Relaxed structures from a DFT study of the aqueous equilibrium [Fe(H2O)6]³⁺ + C3H3NS ⇌ [Fe(C3H3NS)(H2O)5]³⁺ + H2O; ligand, in any protonation state: thiazole

They can include metastable forms and fragments. Learned potentials proposed many of the starting structures.

A dissolved species (3 C, 1 Fe, 13 H, 1 N, 5 O and 1 S atoms, charge +3, sextet), relaxed in B3LYP-D4 in a continuum of water:
24
pbc="F F F"
Fe -0.227 -0.577 0.333
C 1.175 3.003 -1.551
C 1.136 1.994 -0.636
N 0.129 1.074 -0.866
C -0.592 1.371 -1.937
S -0.077 2.787 -2.714
H 1.862 3.847 -1.6
H 1.801 1.865 0.216
H -1.43 0.77 -2.288
O 1.109 0.004 1.768
O -1.628 -1.322 -0.949
O -0.605 -2.242 1.502
O 1.253 -1.594 -0.638
O -1.699 0.425 1.336
H 1.923 -0.515 1.893
H 0.775 0.243 2.651
H -1.417 -2.118 -1.468
H -2.547 -1.409 -0.638
H -0.953 -3.05 1.085
H 0.057 -2.516 2.161
H 1.998 -1.12 -1.048
H 1.613 -2.397 -0.221
H -1.98 0.08 2.203
H -1.675 1.397 1.405

A dissolved species (3 C, 1 Fe, 15 H, 1 N, 6 O and 1 S atoms, charge +3, sextet), relaxed in B3LYP-D4 in a continuum of water:
27
pbc="F F F"
Fe 0.093 -0.564 0.313
C -0.984 3.384 -0.952
C -1.005 2.251 -0.193
N -0.157 1.26 -0.649
C 0.506 1.623 -1.735
S 0.122 3.192 -2.257
H -1.551 4.303 -0.812
H -1.607 2.081 0.698
H 1.228 0.986 -2.245
O -0.528 -1.542 -1.591
O -2.042 -0.827 0.294
O 1.66 0.535 1.387
O 1.902 -1.024 -0.715
O 0.333 -2.453 1.104
O -0.639 -0.074 2.25
H -0.12 -1.218 -2.412
H -0.402 -2.507 -1.593
H -2.358 -0.951 -0.618
H -2.598 -0.139 0.698
H 2.245 -0.02 1.933
H 2.251 1.075 0.834
H 2.721 -1.069 -0.191
H 1.906 -1.805 -1.294
H -0.398 -2.821 1.631
H 0.65 -3.165 0.52
H -1.255 -0.688 2.685
H 0.027 0.178 2.912

A dissolved species (3 C, 1 Fe, 13 H, 1 N, 5 O and 1 S atoms, charge +3, sextet), relaxed in B3LYP-D4 in a continuum of water:
24
pbc="F F F"
Fe 0.598 0.343 0.146
C -2.875 -1.922 -0.935
C -1.72 -1.222 -1.121
N -1.163 -0.747 0.053
C -1.877 -1.077 1.12
S -3.261 -1.978 0.742
H -3.506 -2.399 -1.684
H -1.231 -1.019 -2.071
H -1.604 -0.802 2.138
O 2.363 1.409 0.294
O 1.685 -1.369 -0.078
O -0.46 2.08 0.363
O 0.692 0.155 2.179
O 0.678 0.653 -1.87
H 1.319 -2.139 -0.548
H 0.503 1.548 -2.213
H 2.588 1.838 1.138
H 0.587 0.95 2.732
H -0.003 2.919 0.17
H 1.417 0.28 -2.382
H 2.611 2.021 -0.421
H -1.363 2.155 0.006
H 2.623 -1.294 -0.329
H 1.4 -0.384 2.573

A dissolved species (3 C, 1 Fe, 15 H, 1 N, 6 O and 1 S atoms, charge +3, sextet), relaxed in B3LYP-D4 in a continuum of water:
27
pbc="F F F"
Fe -0.367 -0.354 -0.425
C 2.096 1.724 2.398
C 1.208 0.794 1.944
N 0.959 0.88 0.587
C 1.639 1.857 0.009
S 2.618 2.719 1.094
H 2.462 1.871 3.413
H 0.71 0.029 2.536
H 1.58 2.093 -1.053
O 1.092 -1.973 -0.022
O -1.635 -1.625 -1.429
O -0.879 1.158 -1.868
O -1.101 -1.379 1.294
O 0.942 -0.571 -2.108
O -1.882 0.987 0.459
H 1.406 -2.05 0.896
H 0.773 -2.86 -0.267
H -2.429 -1.962 -0.981
H -1.886 -1.413 -2.345
H -1.608 1.727 -1.569
H -1.098 0.87 -2.771
H -0.953 -2.339 1.349
H -2.027 -1.23 1.55
H 1.747 -1.06 -1.865
H 1.228 0.238 -2.565
H -1.794 1.171 1.411
H -2.802 0.699 0.328

A dissolved species (3 C, 1 Fe, 13 H, 1 N, 5 O and 1 S atoms, charge +3, sextet), relaxed in B3LYP-D4 in a continuum of water:
24
pbc="F F F"
Fe 0.57 0.291 0.286
C -3.272 -0.901 -1.192
C -2.306 -0.052 -0.741
N -1.116 -0.683 -0.426
C -1.166 -1.99 -0.633
S -2.669 -2.515 -1.217
H -4.288 -0.665 -1.505
H -2.397 1.025 -0.615
H -0.33 -2.666 -0.452
O 2.245 1.288 0.964
O 0.832 1.116 -1.568
O 0.313 -0.517 2.141
O -0.501 1.929 0.868
O 1.803 -1.265 -0.204
H 1.699 1.507 -1.78
H 2.389 -1.169 -0.975
H 1.055 -0.483 2.772
H -0.575 2.123 1.819
H 3.123 1.021 0.64
H -0.358 2.774 0.407
H 0.521 0.652 -2.366
H -0.126 -1.38 2.254
H 2.315 -1.7 0.501
H 2.238 2.26 1.023

A dissolved species (3 C, 1 Fe, 13 H, 1 N, 5 O and 1 S atoms, charge +3, sextet), relaxed in B3LYP-D4 in a continuum of water:
24
pbc="F F F"
Fe 0.502 0.36 0.335
C -2.286 -2.097 -1.792
C -1.075 -1.572 -1.452
N -1.143 -0.631 -0.441
C -2.38 -0.436 -0.013
S -3.522 -1.394 -0.82
H -2.511 -2.847 -2.549
H -0.113 -1.826 -1.893
H -2.646 0.268 0.776
O 2.15 1.359 1.074
O 0.814 1.19 -1.508
O 0.181 -0.478 2.169
O -0.608 1.971 0.921
O 1.776 -1.164 -0.149
H 1.472 1.904 -1.583
H 2.429 -1.025 -0.859
H -0.23 -1.359 2.236
H -0.499 2.811 0.442
H 3.038 1.108 0.766
H -0.667 2.18 1.871
H 0.062 1.429 -2.079
H 0.899 -0.442 2.826
H 2.227 -1.636 0.573
H 2.128 2.329 1.149

A dissolved species (3 C, 1 Fe, 13 H, 1 N, 5 O and 1 S atoms, charge +3, sextet), relaxed in B3LYP-D4 in a continuum of water:
24
pbc="F F F"
Fe -0.319 -0.032 -0.612
C 2.094 0.738 2.844
C 1.583 0.937 1.596
N 0.66 -0.02 1.214
C 0.466 -0.936 2.151
S 1.398 -0.674 3.542
H 2.829 1.338 3.378
H 1.833 1.748 0.915
H -0.223 -1.774 2.045
O 0.588 1.684 -1.242
O -1.844 1.055 0.204
O 1.197 -1.118 -1.45
O -1.307 -1.772 -0.197
O -1.302 -0.031 -2.428
H -2.117 -0.552 -2.536
H -2.688 1.103 -0.28
H 1.036 -1.537 -2.315
H 0.053 2.49 -1.355
H -1.101 -2.564 -0.726
H 1.699 -1.754 -0.91
H -2.272 -1.746 -0.071
H -1.415 0.798 -2.925
H 1.207 1.637 -1.993
H -2.056 0.981 1.151

A dissolved species (3 C, 1 Fe, 13 H, 1 N, 5 O and 1 S atoms, charge +3, sextet), relaxed in B3LYP-D4 in a continuum of water:
24
pbc="F F F"
Fe 0.615 0.271 0.177
C -3.303 -0.919 -1.084
C -2.304 -0.069 -0.71
N -1.115 -0.709 -0.411
C -1.198 -2.023 -0.551
S -2.731 -2.543 -1.052
H -4.325 -0.677 -1.37
H -2.369 1.014 -0.633
H -0.368 -2.706 -0.369
O 2.345 1.247 0.751
O 0.899 0.96 -1.721
O 0.359 -0.391 2.094
O -0.382 1.986 0.67
O 1.789 -1.347 -0.241
H 1.497 1.716 -1.859
H 2.386 -1.308 -1.009
H 1.1 -0.293 2.717
H -0.493 2.206 1.612
H 2.284 2.013 1.348
H -0.171 2.811 0.198
H 0.159 1.052 -2.347
H -0.073 -1.243 2.285
H 2.275 -1.774 0.487
H 3.125 0.729 1.019

A dissolved species with 12 outer waters (3 C, 1 Fe, 37 H, 1 N, 17 O and 1 S atoms, charge +3, sextet), relaxed in B3LYP-D4 in a continuum of water:
60
pbc="F F F"
Fe 0.201 0.484 -0.065
C 1.242 4.398 -1.622
C 1.379 3.25 -0.895
N 0.357 2.344 -1.084
C -0.549 2.778 -1.938
S -0.202 4.325 -2.557
H 1.902 5.263 -1.656
H 2.192 3.012 -0.213
H -1.437 2.215 -2.222
O 1.201 1.234 1.536
O -0.718 -0.355 -1.672
O -0.177 -1.239 1.027
O 1.959 -0.096 -0.84
O -1.569 1.279 0.675
H 1.978 0.714 1.891
H 0.68 1.568 2.32
H -0.369 -1.259 -1.928
H -1.709 -0.482 -1.635
H -0.824 -1.883 0.618
H 0.633 -1.757 1.3
H 2.813 0.347 -0.544
H 2.157 -1.072 -0.954
H -1.841 0.81 1.511
H -1.469 2.249 0.942
O 2.078 -2.538 1.597
H 2.311 -2.772 0.665
H 2.061 -3.368 2.098
O -1.955 -2.873 -0.111
H -2.458 -3.497 0.434
H -2.612 -2.279 -0.544
O -0.66 -3.94 -4.567
H -1.026 -4.838 -4.532
H -1.327 -3.425 -5.048
O -0.057 -2.891 -2.122
H -0.732 -3.178 -1.469
H -0.306 -3.289 -2.993
O 2.384 -2.697 -1.079
H 3.105 -3.017 -1.641
H 1.53 -2.924 -1.537
O -0.275 2.097 3.586
H 0.127 2.181 4.463
H -0.903 1.341 3.633
O 3.272 -0.214 2.356
H 3.556 -0.185 3.282
H 2.947 -1.132 2.184
O -1.862 -0.067 2.977
H -2.653 -0.518 3.308
H -1.286 -0.757 2.59
O -3.312 -0.966 -1.544
H -3.724 -1.186 -2.394
H -3.771 -0.15 -1.212
O 4.233 0.883 0.025
H 4.094 0.573 0.949
H 4.257 1.851 0.079
O -1.285 3.723 1.584
H -0.873 3.397 2.414
H -0.587 4.224 1.133
O -4.107 1.408 -0.573
H -3.242 1.464 -0.114
H -4.771 1.437 0.133
